Relaxed structures from a DFT study of the reaction P2(g) → P2* (adsorption of a growth species) on clean GaP(001)-2×4 with mixed dimers

They can include metastable forms, forms that only their symmetry keeps from distorting, and reference structures, such as a clean host or a free molecule. Many lattices were held, and may come from another functional. Learned potentials proposed many of the starting structures, and made any amorphous part.

A slab (50 Ga, 24 H and 52 P atoms), relaxed in r2SCAN+rVV10 with the first 56 atoms held:
126
Lattice="15.3776 0 0 0 15.3776 0 0 0 22.5" pbc="T T F"
H 0.835 0 6
H 3.01 0 6
H 6.854 0 6
H 8.524 0 6
H 10.698 0 6
H 14.543 0 6
H 3.01 3.844 6
H 4.679 3.844 6
H 6.854 3.844 6
H 10.698 3.844 6
H 12.368 3.844 6
H 14.543 3.844 6
H 0.835 7.689 6
H 3.01 7.689 6
H 6.854 7.689 6
H 8.524 7.689 6
H 10.698 7.689 6
H 14.543 7.689 6
H 3.01 11.533 6
H 4.679 11.533 6
H 6.854 11.533 6
H 10.698 11.533 6
H 12.368 11.533 6
H 14.543 11.533 6
P 1.922 0 6.929
P 5.767 0 6.929
P 9.611 0 6.929
P 13.455 0 6.929
P 1.922 3.844 6.929
P 5.767 3.844 6.929
P 9.611 3.844 6.929
P 13.455 3.844 6.929
P 1.922 7.689 6.929
P 5.767 7.689 6.929
P 9.611 7.689 6.929
P 13.455 7.689 6.929
P 1.922 11.533 6.929
P 5.767 11.533 6.929
P 9.611 11.533 6.929
P 13.455 11.533 6.929
Ga 1.922 1.922 8.288
Ga 5.767 1.922 8.288
Ga 9.611 1.922 8.288
Ga 13.455 1.922 8.288
Ga 1.922 5.767 8.288
Ga 5.767 5.767 8.288
Ga 9.611 5.767 8.288
Ga 13.455 5.767 8.288
Ga 1.922 9.611 8.288
Ga 5.767 9.611 8.288
Ga 9.611 9.611 8.288
Ga 13.455 9.611 8.288
Ga 1.922 13.455 8.288
Ga 5.767 13.455 8.288
Ga 9.611 13.455 8.288
Ga 13.455 13.455 8.288
P 3.849 1.906 9.618
P 11.559 1.934 9.639
P 7.71 1.992 9.647
P 7.703 5.717 9.605
P 3.849 5.761 9.622
P 11.553 5.781 9.635
P 3.851 9.6 9.616
P 11.556 9.602 9.62
P 7.703 9.672 9.63
P 7.713 13.393 9.626
P 3.849 13.468 9.622
P 0.013 1.949 9.725
P 0.033 5.705 9.698
P 0.032 9.682 9.686
P 0.019 13.439 9.734
P 11.558 13.454 9.651
Ga 3.927 7.682 10.935
Ga 7.719 7.682 10.877
Ga 7.74 15.369 10.887
Ga 3.906 0.004 10.955
Ga 11.654 0.016 10.961
Ga 3.918 3.823 10.993
Ga 11.523 3.873 11.031
Ga 0.153 7.701 10.957
Ga 11.606 7.699 10.961
Ga 3.922 11.53 10.978
Ga 11.501 11.496 11.026
Ga 0.035 0.011 11.13
Ga 7.779 3.89 11.075
Ga 7.805 11.535 11.083
Ga 0.078 3.829 11.182
Ga 0.107 11.547 11.174
P 5.827 7.626 12.237
P 9.632 7.679 12.187
P 5.836 15.332 12.231
P 9.68 15.339 12.207
P 13.608 7.705 12.292
P 5.84 3.883 12.396
P 2.039 7.74 12.439
P 5.848 11.559 12.366
P 2.053 0.035 12.507
P 2.058 3.786 12.549
P 13.411 3.826 12.54
P 9.648 3.93 12.494
P 9.656 11.477 12.52
P 13.429 11.547 12.51
P 13.452 0.049 12.56
P 2.083 11.519 12.555
Ga 3.005 5.792 13.33
Ga 3.11 13.492 13.407
Ga 12.883 5.89 13.509
Ga 12.834 9.507 13.5
Ga 3.212 9.588 13.492
Ga 12.371 13.508 13.465
Ga 9.52 1.845 13.627
Ga 3.242 1.886 13.554
Ga 5.923 1.851 13.621
Ga 12.241 1.914 13.616
Ga 5.829 9.537 13.618
Ga 5.436 5.8 13.842
Ga 9.574 5.953 13.821
Ga 9.454 9.411 13.777
Ga 5.618 13.494 13.793
Ga 9.843 13.51 13.813
Ga 7.451 6.834 14.75
Ga 7.721 14.473 14.748
P 7.723 1.439 15.133
P 11.411 8.827 15.149
P 11.489 6.572 15.182
P 7.527 9.156 15.181

A slab (50 Ga, 24 H and 52 P atoms), relaxed in r2SCAN+rVV10 with the first 56 atoms held:
126
Lattice="15.3776 0 0 0 15.3776 0 0 0 22.5" pbc="T T F"
H 0.835 0 6
H 3.01 0 6
H 6.854 0 6
H 8.524 0 6
H 10.698 0 6
H 14.543 0 6
H 3.01 3.844 6
H 4.679 3.844 6
H 6.854 3.844 6
H 10.698 3.844 6
H 12.368 3.844 6
H 14.543 3.844 6
H 0.835 7.689 6
H 3.01 7.689 6
H 6.854 7.689 6
H 8.524 7.689 6
H 10.698 7.689 6
H 14.543 7.689 6
H 3.01 11.533 6
H 4.679 11.533 6
H 6.854 11.533 6
H 10.698 11.533 6
H 12.368 11.533 6
H 14.543 11.533 6
P 1.922 0 6.929
P 5.767 0 6.929
P 9.611 0 6.929
P 13.455 0 6.929
P 1.922 3.844 6.929
P 5.767 3.844 6.929
P 9.611 3.844 6.929
P 13.455 3.844 6.929
P 1.922 7.689 6.929
P 5.767 7.689 6.929
P 9.611 7.689 6.929
P 13.455 7.689 6.929
P 1.922 11.533 6.929
P 5.767 11.533 6.929
P 9.611 11.533 6.929
P 13.455 11.533 6.929
Ga 1.922 1.922 8.288
Ga 5.767 1.922 8.288
Ga 9.611 1.922 8.288
Ga 13.455 1.922 8.288
Ga 1.922 5.767 8.288
Ga 5.767 5.767 8.288
Ga 9.611 5.767 8.288
Ga 13.455 5.767 8.288
Ga 1.922 9.611 8.288
Ga 5.767 9.611 8.288
Ga 9.611 9.611 8.288
Ga 13.455 9.611 8.288
Ga 1.922 13.455 8.288
Ga 5.767 13.455 8.288
Ga 9.611 13.455 8.288
Ga 13.455 13.455 8.288
P 3.851 1.914 9.62
P 11.56 1.898 9.64
P 3.849 5.77 9.623
P 7.716 5.75 9.63
P 3.85 9.603 9.617
P 11.555 9.59 9.619
P 7.7 9.653 9.627
P 7.701 13.427 9.603
P 3.851 13.458 9.625
P 11.555 13.474 9.63
P 0.013 1.958 9.731
P 7.714 1.96 9.651
P 0.019 5.731 9.735
P 11.555 5.789 9.654
P 0.036 9.611 9.686
P 0.038 13.457 9.697
Ga 3.921 0.001 10.945
Ga 3.917 7.691 10.941
Ga 7.769 15.354 10.944
Ga 3.913 3.837 10.994
Ga 11.523 3.832 11.008
Ga 7.769 3.873 11.032
Ga 7.779 7.706 10.955
Ga 11.623 7.716 11.004
Ga 0.217 11.528 11.031
Ga 3.928 11.524 10.995
Ga 11.483 11.526 10.96
Ga 7.72 11.558 10.998
Ga 11.66 15.364 11.001
Ga 0.037 0.014 11.124
Ga 0.069 7.686 11.109
Ga 0.067 3.842 11.197
P 5.829 7.647 12.233
P 13.554 11.523 12.22
P 9.708 7.749 12.328
P 5.834 15.319 12.25
P 9.725 15.274 12.288
P 5.85 3.882 12.371
P 9.622 3.879 12.444
P 9.566 11.546 12.351
P 5.838 11.574 12.39
P 2.046 0.061 12.479
P 13.39 3.812 12.539
P 2.059 7.727 12.492
P 13.481 7.685 12.546
P 2.07 11.5 12.539
P 13.462 0.019 12.586
P 2.073 3.826 12.565
Ga 3.099 5.8 13.398
Ga 3.029 13.496 13.365
Ga 3.234 1.913 13.536
Ga 12.361 5.764 13.48
Ga 3.226 9.591 13.53
Ga 12.852 9.731 13.487
Ga 12.865 13.321 13.488
Ga 9.475 1.817 13.626
Ga 5.899 1.859 13.616
Ga 12.222 1.909 13.625
Ga 5.866 9.542 13.628
Ga 5.6 5.82 13.805
Ga 9.49 9.668 13.777
Ga 9.599 13.384 13.839
Ga 5.479 13.492 13.85
Ga 9.83 5.859 13.85
Ga 7.551 14.47 14.737
Ga 7.683 6.827 14.77
P 7.673 1.435 15.14
P 11.429 10.376 15.147
P 7.604 9.16 15.163
P 11.494 12.632 15.186

A slab (50 Ga, 24 H and 52 P atoms), relaxed in r2SCAN+rVV10 with the first 56 atoms held:
126
Lattice="15.3776 0 0 0 15.3776 0 0 0 22.5" pbc="T T F"
H 0.835 0 6
H 3.01 0 6
H 6.854 0 6
H 8.524 0 6
H 10.698 0 6
H 14.543 0 6
H 3.01 3.844 6
H 4.679 3.844 6
H 6.854 3.844 6
H 10.698 3.844 6
H 12.368 3.844 6
H 14.543 3.844 6
H 0.835 7.689 6
H 3.01 7.689 6
H 6.854 7.689 6
H 8.524 7.689 6
H 10.698 7.689 6
H 14.543 7.689 6
H 3.01 11.533 6
H 4.679 11.533 6
H 6.854 11.533 6
H 10.698 11.533 6
H 12.368 11.533 6
H 14.543 11.533 6
P 1.922 0 6.929
P 5.767 0 6.929
P 9.611 0 6.929
P 13.455 0 6.929
P 1.922 3.844 6.929
P 5.767 3.844 6.929
P 9.611 3.844 6.929
P 13.455 3.844 6.929
P 1.922 7.689 6.929
P 5.767 7.689 6.929
P 9.611 7.689 6.929
P 13.455 7.689 6.929
P 1.922 11.533 6.929
P 5.767 11.533 6.929
P 9.611 11.533 6.929
P 13.455 11.533 6.929
Ga 1.922 1.922 8.288
Ga 5.767 1.922 8.288
Ga 9.611 1.922 8.288
Ga 13.455 1.922 8.288
Ga 1.922 5.767 8.288
Ga 5.767 5.767 8.288
Ga 9.611 5.767 8.288
Ga 13.455 5.767 8.288
Ga 1.922 9.611 8.288
Ga 5.767 9.611 8.288
Ga 9.611 9.611 8.288
Ga 13.455 9.611 8.288
Ga 1.922 13.455 8.288
Ga 5.767 13.455 8.288
Ga 9.611 13.455 8.288
Ga 13.455 13.455 8.288
P 3.85 1.9 9.614
P 11.556 1.927 9.628
P 7.707 1.983 9.641
P 7.705 5.741 9.619
P 3.852 5.769 9.628
P 11.558 5.775 9.63
P 3.852 9.602 9.621
P 11.561 9.605 9.623
P 7.704 9.657 9.642
P 7.707 13.384 9.626
P 3.852 13.458 9.626
P 11.559 13.473 9.629
P 0.019 1.942 9.712
P 0.022 5.717 9.712
P 0.023 9.66 9.702
P 0.022 13.438 9.72
Ga 7.721 7.688 10.935
Ga 7.735 15.361 10.886
Ga 11.654 0.018 10.957
Ga 3.906 3.818 10.98
Ga 11.513 3.849 11.014
Ga 7.769 3.889 11.046
Ga 0.057 7.694 11.034
Ga 3.935 7.692 10.951
Ga 11.639 7.693 10.955
Ga 3.934 11.525 10.998
Ga 11.519 11.536 10.993
Ga 3.912 15.374 10.951
Ga 0.044 0.008 11.115
Ga 7.771 11.524 11.083
Ga 0.069 3.817 11.163
Ga 0.095 11.55 11.153
P 9.679 7.693 12.215
P 5.836 15.313 12.235
P 9.678 15.347 12.194
P 5.827 7.651 12.283
P 5.84 3.852 12.37
P 2.008 7.712 12.432
P 5.846 11.523 12.417
P 2.058 0.026 12.499
P 13.461 0.045 12.546
P 2.049 3.775 12.534
P 13.424 3.794 12.501
P 9.617 3.926 12.473
P 13.535 7.697 12.469
P 2.061 11.535 12.541
P 9.652 11.538 12.461
P 13.448 11.555 12.48
Ga 3 5.773 13.316
Ga 12.483 5.779 13.365
Ga 3.104 9.581 13.443
Ga 12.455 9.596 13.389
Ga 3.123 13.49 13.416
Ga 12.392 13.494 13.409
Ga 3.244 1.881 13.539
Ga 12.241 1.91 13.548
Ga 5.931 1.833 13.618
Ga 9.536 1.848 13.619
Ga 5.441 5.767 13.75
Ga 5.641 9.528 13.727
Ga 9.954 9.514 13.688
Ga 10.017 5.946 13.772
Ga 5.637 13.481 13.819
Ga 9.88 13.529 13.8
Ga 7.753 14.471 14.75
P 7.737 1.438 15.127
Ga 6.943 6.848 15.313
P 8.97 8.943 15.748
P 6.715 9.146 15.784
P 9.193 6.696 15.861

A slab (50 Ga, 24 H and 52 P atoms), relaxed in r2SCAN+rVV10 with the first 56 atoms held:
126
Lattice="15.3776 0 0 0 15.3776 0 0 0 22.5" pbc="T T F"
H 0.835 0 6
H 3.01 0 6
H 6.854 0 6
H 8.524 0 6
H 10.698 0 6
H 14.543 0 6
H 3.01 3.844 6
H 4.679 3.844 6
H 6.854 3.844 6
H 10.698 3.844 6
H 12.368 3.844 6
H 14.543 3.844 6
H 0.835 7.689 6
H 3.01 7.689 6
H 6.854 7.689 6
H 8.524 7.689 6
H 10.698 7.689 6
H 14.543 7.689 6
H 3.01 11.533 6
H 4.679 11.533 6
H 6.854 11.533 6
H 10.698 11.533 6
H 12.368 11.533 6
H 14.543 11.533 6
P 1.922 0 6.929
P 5.767 0 6.929
P 9.611 0 6.929
P 13.455 0 6.929
P 1.922 3.844 6.929
P 5.767 3.844 6.929
P 9.611 3.844 6.929
P 13.455 3.844 6.929
P 1.922 7.689 6.929
P 5.767 7.689 6.929
P 9.611 7.689 6.929
P 13.455 7.689 6.929
P 1.922 11.533 6.929
P 5.767 11.533 6.929
P 9.611 11.533 6.929
P 13.455 11.533 6.929
Ga 1.922 1.922 8.288
Ga 5.767 1.922 8.288
Ga 9.611 1.922 8.288
Ga 13.455 1.922 8.288
Ga 1.922 5.767 8.288
Ga 5.767 5.767 8.288
Ga 9.611 5.767 8.288
Ga 13.455 5.767 8.288
Ga 1.922 9.611 8.288
Ga 5.767 9.611 8.288
Ga 9.611 9.611 8.288
Ga 13.455 9.611 8.288
Ga 1.922 13.455 8.288
Ga 5.767 13.455 8.288
Ga 9.611 13.455 8.288
Ga 13.455 13.455 8.288
P 3.847 1.907 9.611
P 11.562 1.906 9.61
P 7.705 1.968 9.62
P 7.705 5.733 9.612
P 3.857 5.786 9.642
P 11.554 5.788 9.64
P 3.855 9.581 9.631
P 7.706 9.64 9.639
P 11.555 9.582 9.63
P 7.704 13.411 9.597
P 3.846 13.468 9.618
P 11.564 13.475 9.619
P 0.02 1.951 9.717
P 0.021 5.742 9.738
P 0.02 9.653 9.721
P 0.02 13.431 9.736
Ga 7.734 7.67 10.941
Ga 7.737 15.366 10.888
Ga 3.903 0.006 10.951
Ga 11.663 0.01 10.957
Ga 3.902 3.826 10.974
Ga 11.538 3.828 10.968
Ga 7.763 3.859 11.009
Ga 3.947 7.691 11.01
Ga 11.611 7.692 11.011
Ga 3.901 11.527 10.964
Ga 7.765 11.55 11.009
Ga 11.541 11.531 10.959
Ga 0.041 0.012 11.12
Ga 0.046 7.713 11.112
Ga 0.08 3.83 11.173
Ga 0.08 11.535 11.183
P 5.833 15.34 12.223
P 9.683 15.344 12.186
P 5.848 3.844 12.336
P 5.874 7.647 12.34
P 9.639 7.647 12.3
P 5.839 11.592 12.322
P 9.635 3.848 12.371
P 9.648 11.596 12.357
P 2.056 0.041 12.505
P 2.066 3.8 12.548
P 13.417 3.795 12.494
P 2.049 7.729 12.513
P 13.402 11.517 12.512
P 13.457 0.04 12.555
P 13.469 7.728 12.552
P 2.082 11.517 12.562
Ga 3.061 5.774 13.393
Ga 12.445 5.762 13.385
Ga 3.111 13.494 13.399
Ga 12.384 13.482 13.401
Ga 3.246 1.903 13.545
Ga 12.238 1.915 13.548
Ga 3.231 9.604 13.533
Ga 12.275 9.611 13.529
Ga 9.543 1.838 13.619
Ga 5.929 1.85 13.626
Ga 5.892 9.627 13.625
Ga 9.614 9.61 13.62
Ga 5.554 5.741 13.762
Ga 9.952 5.76 13.761
Ga 5.62 13.506 13.784
Ga 9.874 13.528 13.781
Ga 7.742 14.469 14.708
P 7.742 1.433 15.122
P 7.756 9.772 15.138
Ga 7.749 7.579 15.617
P 6.59 5.626 15.838
P 8.924 5.638 15.839
